Relaxed crystal structures

La5CTe4 (I4/m), relaxed in r2SCAN+rVV10:
{"group": "I4/m", "cell": {"a": 9.928, "c": 6.332}, "sites": [["La", "2a", 0, 0, 0], ["La", "8h", 0.2473, 0.4094, 0], ["C", "2b", 0, 0, 0.5], ["Te", "8h", 0.0863, 0.692, 0]]}

Y5AlTe4 (C2/m), relaxed in r2SCAN:
{"group": "C2/m", "cell": {"a": 14.522, "b": 4.323, "c": 10.714, "beta": 119.53}, "sites": [["Al", "2a", 0, 0, 0], ["Y", "2c", 0, 0, 0.5], ["Y", "4i", 0.1871, 0, 0.2787], ["Y", "4i", 0.4095, 0, 0.0919], ["Te", "4i", 0.8049, 0, 0.1991], ["Te", "4i", 0.6065, 0, 0.4097]]}

Y5GaTe4 (C2/m), relaxed in r2SCAN+rVV10:
{"group": "C2/m", "cell": {"a": 14.394, "b": 4.291, "c": 10.617, "beta": 119.54}, "sites": [["Ga", "2a", 0, 0, 0], ["Y", "2c", 0, 0, 0.5], ["Y", "4i", 0.1851, 0, 0.2741], ["Y", "4i", 0.4128, 0, 0.0901], ["Te", "4i", 0.8054, 0, 0.1971], ["Te", "4i", 0.6079, 0, 0.4104]]}

Lu5GaTe4 (C2/m), relaxed in r2SCAN+rVV10:
{"group": "C2/m", "cell": {"a": 14.057, "b": 4.195, "c": 10.384, "beta": 119.56}, "sites": [["Ga", "2a", 0, 0, 0], ["Lu", "2c", 0, 0, 0.5], ["Lu", "4i", 0.1835, 0, 0.2702], ["Lu", "4i", 0.4153, 0, 0.0882], ["Te", "4i", 0.8065, 0, 0.1967], ["Te", "4i", 0.6092, 0, 0.4125]]}

Tm5GaTe4 (C2/m), relaxed in r2SCAN:
{"group": "C2/m", "cell": {"a": 14.21, "b": 4.24, "c": 10.501, "beta": 119.57}, "sites": [["Ga", "2a", 0, 0, 0], ["Tm", "2c", 0, 0, 0.5], ["Tm", "4i", 0.1835, 0, 0.271], ["Tm", "4i", 0.4145, 0, 0.088], ["Te", "4i", 0.806, 0, 0.1973], ["Te", "4i", 0.6083, 0, 0.4115]]}

Lu5GaTe4 (I4/m), relaxed in r2SCAN:
{"group": "I4/m", "cell": {"a": 9.519, "c": 5.967}, "sites": [["Lu", "2a", 0, 0, 0], ["Lu", "8h", 0.2281, 0.4045, 0], ["Ga", "2b", 0, 0, 0.5], ["Te", "8h", 0.0912, 0.6935, 0]]}

Y5GaTe4 (C2/c), relaxed in r2SCAN+rVV10:
{"group": "C2/c", "cell": {"a": 7.524, "b": 21.55, "c": 7.46, "beta": 109.24}, "sites": [["Ga", "4e", 0, 0.0491, 0.25], ["Te", "4e", 0, 0.2561, 0.25], ["Te", "4e", 0, 0.4482, 0.25], ["Te", "4e", 0, 0.6473, 0.25], ["Te", "4e", 0, 0.849, 0.25], ["Y", "4c", 0.25, 0.25, 0], ["Y", "8f", 0.2257, 0.0448, 0.0016], ["Y", "8f", 0.2269, 0.8578, 0.9769]]}

Y5GaTe4 (R-3m), relaxed in r2SCAN+rVV10:
{"group": "R-3m", "cell": {"a": 4.197, "c": 56.269}, "sites": [["Ga", "3a", 0, 0, 0], ["Y", "3b", 0, 0, 0.5], ["Y", "6c", 0, 0, 0.3626], ["Y", "6c", 0, 0, 0.4324], ["Te", "6c", 0, 0, 0.268], ["Te", "6c", 0, 0, 0.1329]]}

Y5GaTe4 (P-1), relaxed in r2SCAN+rVV10:
{"group": "P-1", "cell": {"a": 7.484, "b": 8.665, "c": 9.658, "alpha": 76.74, "beta": 74.76, "gamma": 73.17}, "sites": [["Y", "2i", 0.0076, 0.2467, 0.0233], ["Y", "2i", 0.1794, 0.5772, 0.6022], ["Y", "2i", 0.1826, 0.0417, 0.5887], ["Y", "2i", 0.3776, 0.8715, 0.2068], ["Y", "2i", 0.3781, 0.334, 0.2079], ["Ga", "2i", 0.0997, 0.1491, 0.3008], ["Te", "2i", 0.0945, 0.6518, 0.2906], ["Te", "2i", 0.296, 0.9526, 0.8957], ["Te", "2i", 0.3158, 0.4485, 0.8929], ["Te", "2i", 0.4838, 0.2563, 0.5063]]}
